Relaxed structures: R-3 CaSnO3(01-12) on P42/nmc HfO2(101)

2 cells of CaSnO3(01-12) on 3 of HfO2(101), with [01-1-1] along [10-1]; the film is strained by +4.5% and −2.9% in the plane and +0.0% along its normal. The learned potential PET-MAD placed the film on the substrate, for up to three pairs of terminations. DFT then relaxed up to 6 Å on each side of the interface, with the rest of the substrate held and the rest of the film rigid, and the same atoms of each slab alone.

The interface (20 Ca, 42 Hf, 144 O and 20 Sn atoms), relaxed in r2SCAN+rVV10:
226
Lattice="0 6.265 0 -10.6927 0 0 0 0 53.76" pbc="T T F"
O -8.926 5.683 7.115
O -5.362 5.683 7.115
O -1.798 5.683 7.115
O -7.128 2.238 7.318
O -3.564 2.238 7.318
O 0 2.238 7.318
Hf -8.917 1.302 7.949
Hf -5.352 1.302 7.949
Hf -1.788 1.302 7.949
Hf -10.681 4.524 8.046
Hf -7.116 4.524 8.046
Hf -3.552 4.524 8.046
O -8.907 3.644 8.63
O -5.343 3.644 8.63
O -1.778 3.644 8.63
O -7.134 0.114 8.875
O -3.57 0.114 8.875
O -0.006 0.114 8.875
O -8.915 1.509 10.017
O -5.35 1.509 10.017
O -1.786 1.509 10.017
O -10.691 4.261 10.279
O -7.126 4.261 10.279
O -3.562 4.261 10.279
Hf -10.692 0.277 10.919
Hf -7.127 0.277 10.919
Hf -3.563 0.277 10.919
Hf -8.911 3.38 10.875
Hf -5.347 3.38 10.875
Hf -1.783 3.38 10.875
O -8.91 5.679 11.502
O -5.346 5.679 11.502
O -1.782 5.679 11.502
O -7.128 2.149 11.769
O -3.564 2.149 11.769
O 0 2.149 11.769
O -8.911 3.565 12.959
O -5.346 3.565 12.959
O -1.782 3.565 12.959
O -7.128 0.022 13.243
O -3.564 0.022 13.243
O 0 0.022 13.243
Hf -7.128 2.3 13.834
Hf -3.564 2.3 13.834
Hf 0 2.3 13.834
Hf -8.911 5.433 13.834
Hf -5.346 5.433 13.834
Hf -1.782 5.433 13.834
O -8.911 1.446 14.425
O -5.346 1.446 14.425
O -1.782 1.446 14.425
O -7.128 4.168 14.709
O -3.564 4.168 14.709
O 0 4.168 14.709
O -8.911 5.593 15.89
O -5.346 5.593 15.89
O -1.782 5.593 15.89
O -7.128 2.05 16.175
O -3.564 2.05 16.175
O 0 2.05 16.175
Hf -8.911 1.196 16.765
Hf -5.346 1.196 16.765
Hf -1.782 1.196 16.765
Hf -7.128 4.328 16.765
Hf -3.564 4.328 16.765
Hf 0 4.328 16.765
O -8.911 3.474 17.356
O -5.346 3.474 17.356
O -1.782 3.474 17.356
O -7.128 6.196 17.64
O -3.564 6.196 17.64
O 0 6.196 17.64
O -8.911 1.356 18.822
O -5.346 1.356 18.822
O -1.782 1.356 18.822
O -7.128 4.077 19.106
O -3.564 4.077 19.106
O 0 4.077 19.106
Hf -7.128 0.091 19.697
Hf -3.564 0.091 19.697
Hf 0 0.091 19.697
Hf -8.911 3.223 19.697
Hf -5.346 3.223 19.697
Hf -1.782 3.223 19.697
O -8.911 5.502 20.287
O -5.346 5.502 20.287
O -1.782 5.502 20.287
O -7.128 1.959 20.571
O -3.564 1.959 20.571
O 0 1.959 20.571
O -5.347 3.371 21.722
O -8.946 3.401 21.79
O -1.734 3.399 21.781
O -10.672 5.878 21.977
O -7.152 6.135 22.049
O -3.571 6.122 22.094
Hf -5.381 5.197 22.509
Hf -7.259 2.131 22.644
Hf -0.006 2.256 22.609
Hf -3.475 2.054 22.666
Hf -8.895 5.284 22.735
Hf -1.757 5.276 22.725
O -1.611 1.171 23.122
O -9.053 1.234 23.235
O -5.428 1.382 23.24
O -7.129 3.979 23.493
O -3.507 3.955 23.483
O -0.029 3.978 23.783
O -5.358 5.404 24.513
O -3.436 1.524 24.721
O -8.633 5.476 24.764
O -1.876 5.374 24.9
O -7.316 1.984 25.01
Hf -5.383 1.104 25.3
Hf -3.75 4.421 25.437
O -0.059 1.976 25.501
Hf -7.106 4.226 25.599
Hf -8.886 0.929 25.816
Hf -1.844 0.948 25.89
O -5.241 3.154 25.947
Hf -0.278 4.04 25.928
O -2.311 3.197 26.353
O -10.621 5.96 26.439
O -6.742 6.107 26.41
O -3.95 6.138 26.531
O -8.915 3.598 26.604
O -8.504 1.112 27.784
O -1.893 1.073 27.924
O -6.584 3.913 28.148
O -0.836 3.951 28.208
Ca -5.474 6.061 28.245
Sn -2.645 2.927 28.45
Ca -10.615 0.125 28.613
Sn -8.346 3.011 28.57
O -3.83 4.504 29.044
O -4.367 1.854 29.084
O -9.174 4.646 29.474
O -9.773 1.996 29.753
Sn -5.455 3.439 29.897
Ca -2.897 0.177 30.086
Ca -8.081 0.214 30.241
O -7.143 2.367 30.243
Sn -0.178 3.61 30.171
O -1.933 2.562 30.35
O -6.067 5.469 30.483
O -0.897 5.529 30.621
O -4.878 3.568 31.895
O -10.234 3.66 32.088
O -3.788 0.335 32.184
O -9.132 0.353 32.222
Ca -8.195 2.684 32.308
Ca -2.849 2.685 32.404
Sn -5.524 5.553 32.476
Sn -0.19 5.611 32.546
O -6.595 0.962 33.189
O -1.248 0.962 33.189
O -7.145 4.534 33.351
O -1.798 4.534 33.351
Sn -8.201 6.177 34.046
Sn -2.855 6.177 34.046
Ca -5.548 2.813 34.173
Ca -0.201 2.813 34.173
O -9.951 5.148 34.34
O -4.605 5.148 34.34
O -8.853 1.889 34.586
O -3.507 1.889 34.586
O -7.558 6.245 35.998
O -2.212 6.245 35.998
O -6.459 2.986 36.243
O -1.113 2.986 36.243
Ca -5.516 5.321 36.41
Ca -0.169 5.321 36.41
Sn -8.21 1.958 36.538
Sn -2.864 1.958 36.538
O -9.268 3.601 37.232
O -3.921 3.601 37.232
O -9.818 0.908 37.394
O -4.471 0.908 37.394
Sn -5.528 2.552 38.089
Sn -0.182 2.552 38.089
Ca -8.221 5.452 38.216
Ca -2.874 5.452 38.216
O -7.278 1.522 38.383
O -1.932 1.522 38.383
O -6.18 4.528 38.629
O -0.834 4.528 38.629
O -10.231 2.619 40.041
O -4.885 2.619 40.041
O -9.132 5.625 40.286
O -3.786 5.625 40.286
Ca -8.189 1.696 40.453
Ca -2.842 1.696 40.453
Sn -5.537 4.597 40.581
Sn -0.191 4.597 40.581
O -6.595 6.24 41.275
O -1.248 6.24 41.275
O -7.145 3.548 41.437
O -1.798 3.548 41.437
Sn -8.2 5.181 42.139
Sn -2.853 5.181 42.139
Ca -5.533 1.832 42.211
Ca -0.187 1.832 42.211
O -9.948 4.152 42.418
O -4.602 4.152 42.418
O -8.875 0.869 42.682
O -3.529 0.869 42.682
O -7.594 5.221 44.106
O -2.248 5.221 44.106
O -6.487 1.98 44.197
O -1.141 1.98 44.197
Ca -5.476 4.384 44.513
Ca -0.13 4.384 44.513
Sn -8.214 0.955 44.633
Sn -2.868 0.955 44.633
O -9.219 2.628 45.339
O -3.872 2.628 45.339
O -9.816 6.233 45.557
O -4.47 6.233 45.557
Sn -5.605 1.647 46.018
Sn -0.258 1.647 46.018
O -7.203 0.477 46.412
O -1.857 0.477 46.412
Ca -8.086 4.509 46.372
Ca -2.74 4.509 46.372
O -6.156 3.451 46.637
O -0.81 3.451 46.637

The strained slab of R-3 CaSnO3(01-12) alone (20 Ca, 60 O and 20 Sn atoms), relaxed in r2SCAN+rVV10:
100
Lattice="0 6.265 0 -10.6927 0 0 0 0 32" pbc="T T F"
O -7.577 1.053 6.686
O -2.23 1.053 6.686
O -6.545 4.024 6.907
O -1.199 4.025 6.908
Ca -5.657 6.252 6.955
Ca -0.309 6.253 6.955
Sn -8.136 2.852 7.307
Sn -2.789 2.852 7.307
O -9.269 4.53 7.756
O -3.923 4.53 7.756
O -9.868 1.874 7.977
O -4.521 1.874 7.977
Sn -5.525 3.55 8.679
Sn -0.178 3.55 8.679
Ca -8.265 0.113 8.807
Ca -2.919 0.113 8.806
O -7.255 2.535 9.12
O -1.909 2.536 9.12
O -6.148 5.548 9.213
O -0.801 5.548 9.213
O -10.208 3.637 10.623
O -4.862 3.637 10.623
O -9.142 0.349 10.898
O -3.796 0.348 10.897
Ca -8.21 2.669 11.109
Ca -2.864 2.669 11.109
Sn -5.542 5.585 11.18
Sn -0.195 5.585 11.18
O -6.597 0.954 11.877
O -1.251 0.954 11.877
O -7.147 4.526 12.039
O -1.801 4.526 12.039
Sn -8.204 6.169 12.734
Sn -2.858 6.169 12.734
Ca -5.55 2.805 12.861
Ca -0.204 2.805 12.861
O -9.954 5.14 13.028
O -4.607 5.14 13.028
O -8.856 1.881 13.274
O -3.51 1.881 13.274
O -7.561 6.237 14.686
O -2.214 6.237 14.686
O -6.462 2.978 14.931
O -1.115 2.978 14.931
Ca -5.518 5.313 15.098
Ca -0.172 5.313 15.098
Sn -8.213 1.95 15.226
Sn -2.866 1.95 15.226
O -9.27 3.593 15.92
O -3.924 3.593 15.92
O -9.82 0.901 16.082
O -4.474 0.901 16.082
Sn -5.531 2.544 16.777
Sn -0.185 2.544 16.777
Ca -8.223 5.444 16.904
Ca -2.877 5.444 16.904
O -7.281 1.514 17.071
O -1.934 1.514 17.071
O -6.183 4.52 17.317
O -0.836 4.52 17.317
O -10.234 2.611 18.729
O -4.887 2.611 18.729
O -9.135 5.617 18.974
O -3.789 5.617 18.974
Ca -8.191 1.688 19.141
Ca -2.845 1.688 19.141
Sn -5.54 4.589 19.269
Sn -0.193 4.589 19.269
O -6.597 6.232 19.962
O -1.251 6.232 19.962
O -7.147 3.54 20.125
O -1.801 3.54 20.125
Sn -8.202 5.174 20.827
Sn -2.856 5.174 20.827
Ca -5.535 1.824 20.899
Ca -0.189 1.824 20.899
O -9.951 4.144 21.106
O -4.605 4.144 21.106
O -8.878 0.861 21.37
O -3.531 0.861 21.37
O -7.597 5.213 22.794
O -2.25 5.213 22.794
O -6.49 1.972 22.885
O -1.143 1.972 22.885
Ca -5.479 4.376 23.201
Ca -0.132 4.376 23.201
Sn -8.216 0.947 23.322
Sn -2.87 0.947 23.322
O -9.221 2.621 24.026
O -3.875 2.621 24.026
O -9.819 6.225 24.245
O -4.472 6.225 24.245
Sn -5.607 1.639 24.706
Sn -0.261 1.639 24.706
O -7.206 0.469 25.1
O -1.86 0.469 25.1
Ca -8.089 4.501 25.06
Ca -2.742 4.501 25.06
O -6.159 3.443 25.325
O -0.813 3.443 25.325
